Relaxed point defects in MgGeO3 (Cmcm)

Each is one defect in a periodic cell, named by the atoms that it adds and removes. Nearby atoms may have rearranged, and its site needn't be the most stable one. Unless it was free, the lattice is the bulk crystal's, which may come from another functional.

Sc in place of one Mg atom (Ge24Mg23O72Sc, charge +1), loosely relaxed in r2SCAN:
120
Lattice="8.4284 0 -6.9308 8.4284 0 6.9308 0 -9.3411 -6.9308" pbc="T T T"
O 7.027 -8.106 -10.82
O 9.829 -8.105 -10.82
O 8.428 -5.916 -10.02
O 5.619 -8.555 -8.669
O 8.427 -8.557 -8.666
O 11.235 -8.556 -8.669
Mg 4.213 -7.093 -8.667
Mg 12.642 -7.094 -8.666
Mg 8.428 -2.429 -8.676
Mg 7.018 -7.096 -8.627
Mg 9.837 -7.098 -8.626
O 5.625 -5.9 -7.352
O 8.428 -5.896 -7.373
O 11.232 -5.9 -7.354
Ge 4.223 -4.666 -6.935
Ge 7.026 -4.666 -6.928
Ge 9.831 -4.666 -6.928
O 1.398 -8.106 -6.514
O 4.215 -8.106 -6.514
O 7.025 -8.111 -6.514
O 9.831 -8.111 -6.515
O 12.64 -8.106 -6.514
O 15.456 -8.105 -6.513
O 5.623 -3.435 -6.512
O 8.429 -3.435 -6.513
O 11.234 -3.435 -6.512
Mg 2.88 -6.915 -5.19
Mg 5.64 -6.913 -5.202
Mg 8.429 -6.926 -5.198
Mg 11.218 -6.913 -5.199
Mg 13.978 -6.917 -5.204
O 1.427 -5.456 -5.199
O 7.036 -5.456 -5.2
O 9.821 -5.456 -5.201
O 15.43 -5.456 -5.2
O 4.233 -5.446 -5.2
O 12.625 -5.446 -5.201
Mg 7.023 -2.241 -5.198
Mg 9.833 -2.241 -5.202
O 8.428 -0.773 -5.201
O 4.215 -8.107 -3.888
O 7.024 -8.11 -3.887
O 9.831 -8.112 -3.887
O 12.64 -8.105 -3.888
O 2.811 -3.44 -3.89
O 5.623 -3.435 -3.888
O 8.428 -3.434 -3.887
O 11.234 -3.435 -3.888
O 14.046 -3.44 -3.891
Ge 4.223 -4.666 -3.465
Ge 7.027 -4.666 -3.472
Ge 9.83 -4.666 -3.473
Ge 12.634 -4.667 -3.465
Ge 5.604 -0.002 -3.465
Ge 11.249 -0.003 -3.464
Ge 1.418 -4.657 -3.449
Ge 15.437 -4.658 -3.449
Ge 8.429 -0.025 -3.444
O 2.812 -5.899 -3.05
O 5.625 -5.899 -3.047
O 8.429 -5.897 -3.027
O 11.231 -5.899 -3.048
O 14.044 -5.899 -3.048
O 4.211 -1.233 -3.046
O 7.018 -1.227 -3.046
O 9.838 -1.228 -3.045
O 12.645 -1.231 -3.047
Mg 7.017 -7.097 -1.772
Mg 9.837 -7.097 -1.769
O 5.619 -8.556 -1.732
O 8.427 -8.557 -1.736
O 11.235 -8.556 -1.732
O 1.402 -3.885 -1.733
O 4.213 -3.884 -1.735
O 7.026 -3.885 -1.737
O 9.83 -3.886 -1.737
O 12.642 -3.884 -1.735
O 15.455 -3.885 -1.732
Mg 2.811 -2.424 -1.731
Mg 5.617 -2.424 -1.736
Mg 8.428 -2.429 -1.725
Mg 11.24 -2.425 -1.735
Mg 14.045 -2.425 -1.732
O 5.616 -5.898 -0.42
O 8.428 -5.916 -0.38
O 11.24 -5.898 -0.421
O 1.409 -1.228 -0.423
O 4.217 -1.232 -0.423
O 7.024 -1.233 -0.425
O 9.831 -1.233 -0.425
O 12.639 -1.231 -0.423
O 15.446 -1.228 -0.424
Ge 4.204 -4.666 -0.004
Ge 7.01 -4.657 -0.02
Ge 9.847 -4.656 -0.018
Ge 2.822 -0.002 -0.005
Ge 5.62 -0.003 -0.002
Ge 8.427 -0.006 0.001
Ge 11.235 -0.003 -0.001
Ge 14.034 -0.003 -0.005
O 8.428 -3.454 0.422
O 5.617 -3.44 0.421
O 11.24 -3.439 0.422
Sc 8.429 -6.968 1.731
Mg 4.211 -2.241 1.73
Mg 7.019 -2.242 1.729
Mg 9.837 -2.243 1.732
Mg 12.645 -2.241 1.733
O 2.806 -0.774 1.73
O 5.618 -0.782 1.73
O 8.428 -0.789 1.73
O 11.238 -0.782 1.731
O 14.05 -0.773 1.73
O 8.428 -3.454 3.04
Ge 5.621 -0.003 3.462
Ge 8.426 -0.006 3.46
Ge 11.237 -0.003 3.463
O 7.024 -1.234 3.885
O 9.831 -1.233 3.885
Ge 8.427 -0.026 6.904

Sc in place of one Mg atom (Ge24Mg23O72Sc, charge -1), loosely relaxed in r2SCAN:
120
Lattice="8.4284 0 -6.9308 8.4284 0 6.9308 0 -9.3411 -6.9308" pbc="T T T"
O 7.065 -8.182 -10.824
O 9.792 -8.182 -10.824
O 8.428 -5.901 -9.992
O 2.847 -8.557 -8.683
O 5.645 -8.561 -8.686
O 8.428 -8.594 -8.66
O 11.212 -8.561 -8.686
O 14.01 -8.557 -8.683
Mg 7.043 -7.117 -8.685
Mg 9.813 -7.117 -8.685
Mg 8.428 -2.378 -8.658
Mg 4.236 -7.099 -8.624
Mg 12.621 -7.099 -8.624
O 5.638 -5.885 -7.391
O 8.428 -5.903 -7.393
O 11.218 -5.885 -7.391
Ge 7.033 -4.674 -6.966
Ge 9.823 -4.674 -6.966
Ge 2.865 -9.283 -6.902
Ge 13.991 -9.283 -6.903
Ge 8.428 -0.051 -6.832
O 4.356 -8.104 -6.528
O 7.055 -8.106 -6.526
O 9.802 -8.106 -6.526
O 12.501 -8.103 -6.528
O 1.847 -7.841 -6.464
O 15.01 -7.841 -6.465
O 5.629 -3.439 -6.527
O 8.428 -3.442 -6.541
O 11.227 -3.438 -6.528
Mg 5.636 -6.923 -5.244
Mg 8.429 -6.925 -5.194
Mg 11.221 -6.923 -5.244
O 7.033 -5.46 -5.229
O 9.825 -5.46 -5.229
O 4.234 -5.438 -5.224
O 12.624 -5.438 -5.224
Mg 6.984 -2.302 -5.229
Mg 9.873 -2.302 -5.229
O 5.607 -0.798 -5.185
O 11.25 -0.798 -5.185
Mg 2.868 -6.887 -5.063
Mg 13.989 -6.887 -5.063
O 8.429 -1.026 -5.019
O 4.188 -8.116 -3.9
O 6.994 -8.1 -3.922
O 9.863 -8.101 -3.922
O 12.669 -8.115 -3.9
O 8.429 -3.486 -3.885
O 2.799 -3.448 -3.924
O 5.626 -3.445 -3.908
O 11.231 -3.445 -3.908
O 14.058 -3.448 -3.924
Ge 5.614 -9.333 -3.474
Ge 8.428 -9.314 -3.458
Ge 11.243 -9.334 -3.474
Ge 1.397 -4.666 -3.487
Ge 4.217 -4.655 -3.483
Ge 7.028 -4.694 -3.478
Ge 9.828 -4.695 -3.478
Ge 12.639 -4.655 -3.483
Ge 15.46 -4.666 -3.487
Ge 5.618 -0.029 -3.463
Ge 11.238 -0.03 -3.463
Ge 8.429 -0.115 -3.418
O 2.803 -5.905 -3.077
O 5.608 -5.899 -3.079
O 8.428 -5.928 -3.052
O 11.249 -5.899 -3.079
O 14.054 -5.905 -3.076
O 6.972 -1.273 -2.952
O 9.885 -1.273 -2.952
O 4.198 -1.24 -3.045
O 12.658 -1.24 -3.045
O 8.428 -8.525 -1.786
O 1.398 -3.866 -1.76
O 15.458 -3.866 -1.76
O 4.186 -3.848 -1.764
O 12.671 -3.848 -1.764
Mg 6.998 -7.128 -1.701
Mg 9.858 -7.128 -1.701
O 7.023 -3.902 -1.742
O 9.833 -3.902 -1.742
Mg 8.428 -2.462 -1.706
Mg 2.798 -2.373 -1.713
Mg 5.62 -2.427 -1.741
Mg 11.237 -2.428 -1.741
Mg 14.058 -2.374 -1.713
O 5.562 -5.812 -0.512
O 11.294 -5.811 -0.513
O 8.428 -5.943 -0.423
O 7.044 -1.252 -0.384
O 9.813 -1.252 -0.384
O 1.47 -1.215 -0.398
O 4.238 -1.223 -0.413
O 12.618 -1.223 -0.413
O 15.386 -1.215 -0.398
Ge 6.997 -4.672 -0.014
Ge 9.86 -4.672 -0.014
Ge 4.198 -4.645 -0.029
Ge 12.658 -4.646 -0.029
Ge 5.657 -0.01 -0.008
Ge 8.428 -0.004 0.014
Ge 11.2 -0.01 -0.008
O 8.429 -3.468 0.395
O 5.612 -3.416 0.406
O 11.245 -3.416 0.406
Sc 8.428 -7.207 1.465
O 7.024 -5.467 1.707
O 9.834 -5.467 1.707
Mg 4.234 -2.233 1.712
Mg 7.027 -2.236 1.741
Mg 9.83 -2.236 1.741
Mg 12.623 -2.233 1.712
O 5.633 -0.788 1.738
O 11.225 -0.788 1.738
O 8.429 -0.778 1.751
O 8.428 -3.44 3.008
O 7.023 -1.223 3.896
O 9.833 -1.222 3.895

Sc in place of one Ge atom (Ge23Mg24O72Sc, charge -1), loosely relaxed in r2SCAN:
120
Lattice="8.4284 0 -6.9308 8.4284 0 6.9308 0 -9.3411 -6.9308" pbc="T T T"
O 7.035 -8.131 -10.794
O 9.818 -8.132 -10.793
O 8.428 -5.904 -9.977
O 5.62 -8.558 -8.666
O 8.427 -8.572 -8.657
O 11.234 -8.558 -8.666
Mg 4.221 -7.099 -8.657
Mg 7.024 -7.111 -8.677
Mg 9.829 -7.111 -8.677
Mg 12.632 -7.099 -8.662
Mg 8.428 -2.41 -8.672
O 5.622 -5.904 -7.358
O 8.428 -5.901 -7.358
O 11.235 -5.903 -7.358
Ge 4.214 -4.672 -6.932
Ge 7.022 -4.673 -6.938
Ge 9.834 -4.672 -6.938
O 4.253 -8.111 -6.516
O 7.033 -8.104 -6.531
O 9.822 -8.105 -6.531
O 12.602 -8.111 -6.516
O 1.549 -8.03 -6.466
O 15.306 -8.029 -6.47
O 5.606 -3.463 -6.496
O 11.251 -3.464 -6.495
O 8.428 -3.441 -6.516
Mg 2.813 -6.932 -5.224
Mg 5.621 -6.924 -5.203
Mg 8.428 -6.912 -5.215
Mg 11.236 -6.924 -5.208
Mg 14.045 -6.933 -5.219
O 1.406 -5.457 -5.195
O 4.212 -5.464 -5.198
O 7.024 -5.456 -5.204
O 9.833 -5.456 -5.205
O 12.646 -5.464 -5.198
O 15.452 -5.457 -5.194
Mg 7.009 -2.259 -5.213
Mg 9.844 -2.258 -5.201
O 5.608 -0.798 -5.188
O 11.247 -0.797 -5.189
O 8.426 -0.876 -5.077
O 4.2 -8.111 -3.892
O 6.99 -8.094 -3.945
O 9.864 -8.092 -3.943
O 12.655 -8.112 -3.892
O 2.807 -3.442 -3.891
O 5.617 -3.446 -3.887
O 8.428 -3.448 -3.881
O 11.239 -3.446 -3.887
O 14.049 -3.442 -3.892
Ge 5.618 -9.334 -3.472
Ge 8.426 -9.3 -3.494
Ge 11.237 -9.334 -3.472
Ge 1.406 -4.671 -3.466
Ge 4.213 -4.672 -3.466
Ge 7.025 -4.673 -3.465
Ge 9.831 -4.672 -3.466
Ge 12.644 -4.672 -3.466
Ge 15.451 -4.671 -3.466
Ge 5.618 -0.009 -3.461
Ge 11.237 -0.008 -3.462
Ge 8.426 -0.045 -3.437
O 8.429 -5.896 -3.05
O 2.807 -5.9 -3.04
O 5.616 -5.898 -3.046
O 11.239 -5.898 -3.045
O 14.049 -5.901 -3.041
O 6.989 -1.251 -2.988
O 9.865 -1.252 -2.99
O 4.2 -1.232 -3.042
O 12.654 -1.232 -3.042
O 8.426 -8.47 -1.854
O 5.607 -8.547 -1.745
O 11.247 -8.546 -1.745
Mg 7.009 -7.088 -1.709
Mg 9.843 -7.087 -1.731
O 1.404 -3.886 -1.737
O 4.21 -3.879 -1.734
O 7.023 -3.888 -1.728
O 9.833 -3.889 -1.728
O 12.645 -3.879 -1.734
O 15.452 -3.886 -1.737
Mg 2.811 -2.41 -1.716
Mg 5.62 -2.42 -1.726
Mg 8.428 -2.433 -1.716
Mg 11.236 -2.42 -1.727
Mg 14.045 -2.411 -1.715
O 1.547 -1.313 -0.468
O 15.308 -1.314 -0.465
O 5.606 -5.88 -0.436
O 8.428 -5.902 -0.417
O 11.251 -5.881 -0.436
O 4.253 -1.233 -0.418
O 7.032 -1.239 -0.401
O 9.822 -1.239 -0.403
O 12.602 -1.234 -0.418
Ge 4.214 -4.672 -0.001
Ge 7.022 -4.671 0.007
Ge 9.835 -4.672 0.006
Sc 0.001 0 0.002
Ge 2.825 -0.002 -0.002
Ge 5.629 -0.001 -0.001
Ge 8.427 -0.002 -0.001
Ge 11.226 -0.001 -0.001
Ge 14.028 -0.002 -0.001
O 5.621 -3.44 0.426
O 8.428 -3.443 0.425
O 11.235 -3.44 0.426
Mg 4.222 -2.244 1.726
Mg 7.025 -2.231 1.747
Mg 9.829 -2.233 1.746
Mg 12.632 -2.244 1.727
O 5.62 -0.786 1.733
O 8.428 -0.772 1.725
O 11.234 -0.785 1.732
Mg 8.43 -6.93 1.757
O 8.428 -3.44 3.043
O 7.034 -1.213 3.86
O 9.82 -1.212 3.859
